Relaxed crystal structures

Ti2FeRu (Fm-3m), relaxed in r2SCAN:
{"group": "Fm-3m", "cell": {"a": 6.016}, "sites": [["Ti", "8c", 0.25, 0.25, 0.25], ["Fe", "4a", 0, 0, 0], ["Ru", "4b", 0.5, 0.5, 0.5]]}

Ti2FeRu (Fm-3m), relaxed in revTPSS:
{"group": "Fm-3m", "cell": {"a": 5.989}, "sites": [["Ti", "8c", 0.25, 0.25, 0.25], ["Fe", "4a", 0, 0, 0], ["Ru", "4b", 0.5, 0.5, 0.5]]}

Ti4RuOs3 (Im-3m), relaxed in r2SCAN:
{"group": "Im-3m", "cell": {"a": 6.155}, "sites": [["Ru", "2a", 0, 0, 0], ["Os", "6b", 0, 0.5, 0.5], ["Ti", "8c", 0.25, 0.25, 0.25]]}

Hf3TiRu4 (Im-3m), relaxed in r2SCAN:
{"group": "Im-3m", "cell": {"a": 6.386}, "sites": [["Ti", "2a", 0, 0, 0], ["Hf", "6b", 0, 0.5, 0.5], ["Ru", "8c", 0.25, 0.25, 0.25]]}

Ti4RuOs3 (R-3m), relaxed in r2SCAN:
{"group": "R-3m", "cell": {"a": 4.353, "c": 21.323}, "sites": [["Ru", "3a", 0, 0, 0], ["Os", "3b", 0, 0, 0.5], ["Os", "6c", 0, 0, 0.2501], ["Ti", "6c", 0, 0, 0.1249], ["Ti", "6c", 0, 0, 0.3748]]}

Ti4RuOs3 (P4/mmm), relaxed in r2SCAN:
{"group": "P4/mmm", "cell": {"a": 4.352, "c": 6.154}, "sites": [["Ru", "1a", 0, 0, 0], ["Os", "1b", 0, 0, 0.5], ["Os", "1c", 0.5, 0.5, 0], ["Os", "1d", 0.5, 0.5, 0.5], ["Ti", "4i", 0, 0.5, 0.2495]]}
